Relaxed structures: I4/mmm In(110) on I23 Bi12SiO20(100)

9 cells of In(110) on 1 of Bi12SiO20(100), with [1-1-1] along [001]; the film is strained by +1.5% and +0.6% in the plane and −1.8% along its normal. The learned potential PET-MAD placed the film on the substrate, for up to three pairs of terminations. DFT then relaxed up to 6 Å on each side of the interface, with the rest of the substrate held and the rest of the film rigid, and the same atoms of each slab alone.

The interface (Bi48In45O80Si4), relaxed in r2SCAN+rVV10:
177
Lattice="10.0701 0 0 0 10.0701 0 0 0 44.8" pbc="T T F"
O 3.43 5.036 7.047
O 6.629 5.035 7.04
Bi 3.247 0.26 7.545
Bi 5.091 3.385 7.488
Bi 4.966 6.693 7.489
Bi 6.817 9.823 7.539
O 2.206 2.104 7.865
O 7.863 7.978 7.851
O 9.871 3.733 7.989
O 0.202 6.356 7.972
O 4.95 1.27 8.211
O 5.116 8.808 8.202
Bi 8.121 4.931 8.55
Bi 1.935 5.154 8.556
O 6.984 3.032 8.685
O 3.082 7.051 8.683
Bi 0.284 1.905 8.797
Bi 9.781 8.179 8.79
O 7.598 0.174 9.41
O 2.467 9.903 9.413
O 4.301 3.952 9.519
O 5.77 6.122 9.515
Bi 6.812 1.932 10.516
Si 5.035 5.039 10.531
Bi 3.257 8.147 10.517
O 1.314 2.554 10.564
O 8.752 7.517 10.555
Bi 3.248 1.754 10.82
O 8.755 2.581 10.815
O 1.312 7.495 10.811
Bi 6.82 8.319 10.821
O 6.081 4.226 11.484
O 3.986 5.856 11.476
O 2.44 0.165 12.045
O 7.633 9.905 12.046
Bi 1.828 4.889 12.421
Bi 8.242 5.181 12.421
Bi 9.924 1.759 12.491
Bi 0.146 8.312 12.491
O 3.048 3.048 12.65
O 7.022 7.022 12.65
O 5.168 1.341 13.139
O 4.902 8.729 13.139
O 0.133 3.695 13.222
O 9.937 6.376 13.222
O 8.083 1.987 13.711
O 1.987 8.083 13.711
Bi 6.863 0.146 13.939
Bi 4.889 3.276 13.87
Bi 5.181 6.794 13.87
Bi 3.207 9.924 13.939
O 7.511 4.902 14.357
O 2.559 5.168 14.357
O 0.953 0.953 14.745
O 9.117 9.117 14.745
O 3.695 2.476 15.565
Bi 8.312 3.207 15.552
Bi 1.759 6.863 15.552
O 6.376 7.594 15.565
Si 0 0 15.698
O 6.376 2.476 15.831
Bi 1.759 3.207 15.844
Bi 8.311 6.863 15.844
O 3.695 7.594 15.831
O 9.117 0.953 16.651
O 0.953 9.117 16.651
O 2.559 4.902 17.038
O 7.511 5.168 17.038
Bi 3.207 0.146 17.456
Bi 5.181 3.276 17.526
Bi 4.889 6.794 17.526
Bi 6.863 9.924 17.456
O 1.987 1.987 17.685
O 8.083 8.083 17.685
O 9.937 3.695 18.174
O 0.133 6.376 18.174
O 4.902 1.341 18.257
O 5.168 8.729 18.257
O 7.022 3.048 18.746
O 3.048 7.022 18.746
Bi 0.146 1.759 18.905
Bi 9.924 8.311 18.905
Bi 8.242 4.889 18.974
Bi 1.828 5.181 18.974
O 7.594 0.133 19.392
O 2.476 9.937 19.392
O 4.082 4.082 19.78
O 5.988 5.988 19.78
Bi 6.794 1.828 20.587
O 1.341 2.559 20.6
O 8.729 7.511 20.6
Bi 3.276 8.242 20.587
Si 5.035 5.035 20.733
Bi 3.276 1.828 20.879
O 8.729 2.559 20.866
O 1.341 7.511 20.866
Bi 6.794 8.242 20.879
O 5.988 4.105 21.705
O 4.08 5.999 21.67
O 2.493 0.13 22.084
O 7.497 9.924 22.09
Bi 9.969 1.69 22.496
Bi 1.776 4.778 22.505
Bi 8.169 5.174 22.493
Bi 0.115 8.249 22.511
O 3.011 2.991 22.738
O 7.03 7.021 22.712
O 4.859 8.739 23.243
O 5.092 1.359 23.28
O 0.112 3.602 23.326
O 9.935 6.336 23.305
O 8.118 1.886 23.663
O 1.97 8.063 23.725
Bi 5.123 6.774 23.896
Bi 6.718 0.154 24.037
Bi 4.793 3.304 24.044
Bi 3.112 9.94 24.069
O 2.658 5.211 24.338
O 7.481 4.825 24.431
O 0.834 0.703 24.603
O 9.138 8.841 24.968
Bi 8.408 3.092 25.378
Bi 1.77 6.798 25.443
O 6.442 2.364 25.647
O 6.392 7.62 25.606
O 3.701 7.513 25.73
Si 0.04 9.943 25.754
O 3.708 2.583 25.855
Bi 8.365 7.018 25.927
O 9.151 0.887 26.603
Bi 1.764 3.121 26.646
O 1.084 9.074 26.663
In 5.258 2.377 27.383
In 5.056 7.683 27.35
In 8.82 4.645 28.523
In 8.602 1.249 28.633
In 5.699 5.052 28.582
In 2.561 5.279 28.603
In 2.022 8.755 28.566
In 8.265 8.064 28.844
In 4.778 0.03 28.96
In 2.199 1.735 29.292
In 0.625 6.742 30.641
In 6.942 2.961 30.745
In 0.227 3.515 30.971
In 3.873 3.499 31.031
In 7.116 6.326 31.024
In 3.925 6.759 30.963
In 6.756 9.682 31.041
In 0.212 9.932 30.97
In 1.904 1.661 33.327
In 5.261 1.661 33.327
In 8.618 1.661 33.327
In 1.904 5.018 33.327
In 5.261 5.018 33.327
In 8.618 5.018 33.327
In 1.904 8.374 33.327
In 5.261 8.374 33.327
In 8.618 8.374 33.327
In 0.226 3.331 35.618
In 3.583 3.331 35.618
In 6.94 3.331 35.618
In 0.226 6.688 35.618
In 3.583 6.688 35.618
In 6.94 6.688 35.618
In 0.226 10.045 35.618
In 3.583 10.045 35.618
In 6.94 10.045 35.618
In 1.905 1.658 37.931
In 5.262 1.658 37.931
In 8.618 1.658 37.931
In 1.905 5.014 37.931
In 5.262 5.014 37.931
In 8.618 5.014 37.931
In 1.905 8.371 37.931
In 5.262 8.371 37.931
In 8.618 8.371 37.931

The strained slab of I4/mmm In(110) alone (In45), relaxed in r2SCAN+rVV10:
45
Lattice="10.0701 0 0 0 10.0701 0 0 0 22.4" pbc="T T F"
In 1.842 1.6 6.391
In 5.199 1.6 6.391
In 8.556 1.6 6.391
In 1.842 4.956 6.391
In 5.199 4.956 6.391
In 8.556 4.956 6.391
In 1.842 8.313 6.391
In 5.199 8.313 6.391
In 8.556 8.313 6.391
In 0.164 3.278 8.819
In 3.521 3.278 8.819
In 6.878 3.278 8.819
In 0.164 6.635 8.819
In 3.521 6.635 8.819
In 6.878 6.635 8.819
In 0.164 9.991 8.819
In 3.521 9.991 8.819
In 6.878 9.991 8.819
In 1.843 1.6 11.2
In 5.2 1.6 11.2
In 8.556 1.6 11.2
In 1.843 4.957 11.2
In 5.2 4.957 11.2
In 8.556 4.957 11.2
In 1.843 8.314 11.2
In 5.2 8.314 11.2
In 8.556 8.314 11.2
In 0.165 3.271 13.49
In 3.522 3.271 13.49
In 6.878 3.271 13.49
In 0.165 6.627 13.49
In 3.522 6.627 13.49
In 6.878 6.627 13.49
In 0.165 9.984 13.49
In 3.522 9.984 13.49
In 6.878 9.984 13.49
In 1.844 1.597 15.803
In 5.2 1.597 15.803
In 8.557 1.597 15.803
In 1.844 4.954 15.803
In 5.2 4.954 15.803
In 8.557 4.954 15.803
In 1.844 8.31 15.803
In 5.2 8.31 15.803
In 8.557 8.31 15.803

The interface (Bi48In45O80Si4), relaxed in r2SCAN+rVV10:
177
Lattice="10.0701 0 0 0 10.0701 0 0 0 44.8" pbc="T T F"
O 1.05 0.925 6.88
O 9.021 9.145 6.885
Bi 1.942 2.804 7.583
Bi 8.13 7.266 7.587
O 3.871 2.192 7.655
O 6.205 7.884 7.659
Si 0.003 10.068 7.699
Bi 8.55 3.182 7.972
Bi 1.527 6.895 7.975
O 6.724 2.287 8.147
O 3.35 7.792 8.148
O 9.204 1.03 8.67
O 0.873 9.037 8.674
O 2.469 4.995 8.79
O 7.609 5.076 8.792
Bi 5.146 3.193 9.236
Bi 4.928 6.878 9.235
Bi 3.289 0.095 9.3
Bi 6.779 9.98 9.297
O 1.922 2.064 9.589
O 8.147 8.005 9.594
O 9.557 3.497 9.905
O 0.516 6.58 9.907
O 4.959 1.317 10.175
O 5.113 8.755 10.173
Bi 0.151 1.693 10.841
O 6.861 3.217 10.825
O 3.216 6.858 10.818
Bi 9.917 8.382 10.84
Bi 8.045 4.952 10.864
Bi 2.028 5.126 10.862
O 7.594 0.161 11.258
O 2.476 9.911 11.259
O 4.025 4.117 11.697
O 6.045 5.954 11.7
Bi 6.794 1.828 12.491
O 1.341 2.559 12.503
O 8.729 7.511 12.503
Bi 3.276 8.242 12.491
Si 5.035 5.035 12.636
Bi 3.276 1.828 12.782
O 8.729 2.559 12.77
O 1.341 7.511 12.77
Bi 6.794 8.242 12.782
O 5.988 4.082 13.589
O 4.082 5.988 13.589
O 2.476 0.133 13.977
O 7.594 9.937 13.977
Bi 1.828 4.889 14.395
Bi 8.242 5.181 14.395
Bi 9.924 1.759 14.464
Bi 0.146 8.312 14.464
O 3.048 3.048 14.624
O 7.022 7.022 14.624
O 5.168 1.341 15.112
O 4.902 8.729 15.112
O 0.133 3.695 15.196
O 9.937 6.376 15.196
O 8.083 1.987 15.684
O 1.987 8.083 15.684
Bi 4.889 3.276 15.844
Bi 5.181 6.794 15.844
Bi 6.863 0.146 15.913
Bi 3.207 9.924 15.913
O 7.511 4.902 16.331
O 2.559 5.168 16.331
O 0.953 0.953 16.719
O 9.117 9.117 16.719
O 3.695 2.476 17.538
Bi 8.312 3.207 17.526
Bi 1.759 6.863 17.526
O 6.376 7.594 17.538
Si 0 0 17.672
O 6.376 2.476 17.805
Bi 1.759 3.207 17.817
Bi 8.311 6.863 17.817
O 3.695 7.594 17.805
O 9.117 0.953 18.624
O 0.953 9.117 18.624
O 2.559 4.902 19.012
O 7.511 5.168 19.012
Bi 3.207 0.146 19.43
Bi 6.863 9.924 19.43
Bi 5.181 3.276 19.499
Bi 4.889 6.794 19.499
O 1.987 1.987 19.659
O 8.083 8.083 19.659
O 9.937 3.695 20.148
O 0.133 6.376 20.148
O 4.902 1.341 20.231
O 5.168 8.729 20.231
O 7.022 3.048 20.719
O 3.048 7.022 20.719
Bi 0.146 1.759 20.879
Bi 8.242 4.889 20.948
Bi 1.828 5.181 20.948
Bi 9.924 8.311 20.879
O 7.556 0.154 21.377
O 2.482 9.932 21.36
O 5.979 6.01 21.648
O 4.084 4.092 21.77
Bi 3.294 8.29 22.527
Bi 6.739 1.893 22.566
O 1.317 2.504 22.614
Si 5.119 5.02 22.64
O 8.761 7.596 22.624
O 8.726 2.515 22.829
O 1.348 7.522 22.772
Bi 6.821 8.317 22.891
Bi 3.252 1.814 22.984
O 6.158 4.097 23.495
O 4.221 5.97 23.676
O 2.513 0.054 24.059
O 7.499 9.978 24.123
Bi 9.828 1.714 24.473
Bi 1.766 4.815 24.544
Bi 8.224 5.148 24.485
Bi 0.316 8.204 24.52
O 6.971 6.946 24.662
O 2.939 2.963 24.782
O 10.016 6.292 25.211
O 4.947 8.654 25.166
O 0.08 3.615 25.282
O 2.209 7.816 25.524
O 4.979 1.274 25.685
O 8.038 1.986 25.696
Bi 5.063 6.567 25.654
Bi 3.288 9.727 26.036
Bi 6.792 0.245 26.093
O 2.692 5.127 26.392
O 7.648 4.931 26.464
Bi 4.022 3.149 26.721
In 8.677 3.252 27.344
In 1.759 6.796 27.475
In 7.891 6.679 27.888
In 1.391 1.872 28.149
In 9.853 9.091 28.156
In 4.244 8.105 28.814
In 5.372 5.194 29.144
In 0.463 4.755 29.238
In 6.752 2.443 29.37
In 8.024 9.918 30.428
In 4.748 0.606 30.509
In 1.864 9.643 30.49
In 3.07 3.294 30.604
In 2.813 6.33 30.813
In 7.927 4.817 30.868
In 9.809 7.333 30.921
In 9.825 2.196 30.986
In 6.251 7.615 31.064
In 1.317 3.177 33.435
In 4.674 3.177 33.435
In 8.031 3.177 33.435
In 1.317 6.533 33.435
In 4.674 6.533 33.435
In 8.031 6.533 33.435
In 1.317 9.89 33.435
In 4.674 9.89 33.435
In 8.031 9.89 33.435
In 2.996 1.49 35.726
In 6.353 1.49 35.726
In 9.709 1.49 35.726
In 2.996 4.847 35.726
In 6.353 4.847 35.726
In 9.709 4.847 35.726
In 2.996 8.204 35.726
In 6.353 8.204 35.726
In 9.709 8.204 35.726
In 1.318 3.173 38.039
In 4.675 3.173 38.039
In 8.031 3.173 38.039
In 1.318 6.53 38.039
In 4.675 6.53 38.039
In 8.031 6.53 38.039
In 1.318 9.887 38.039
In 4.675 9.887 38.039
In 8.031 9.887 38.039
